Relaxed crystal structures

Ti3VAl2N2 (P3m1), relaxed in r2SCAN:
{"group": "P3m1", "cell": {"a": 2.95, "c": 13.503}, "sites": [["Ti", "1a", 0, 0, 0], ["Ti", "1a", 0, 0, 0.3329], ["Ti", "1b", "1/3", "2/3", 0.5074], ["V", "1b", "1/3", "2/3", 0.8329], ["Al", "1a", 0, 0, 0.6743], ["Al", "1b", "1/3", "2/3", 0.1666], ["N", "1c", "2/3", "1/3", 0.4199], ["N", "1c", "2/3", "1/3", 0.9146]]}
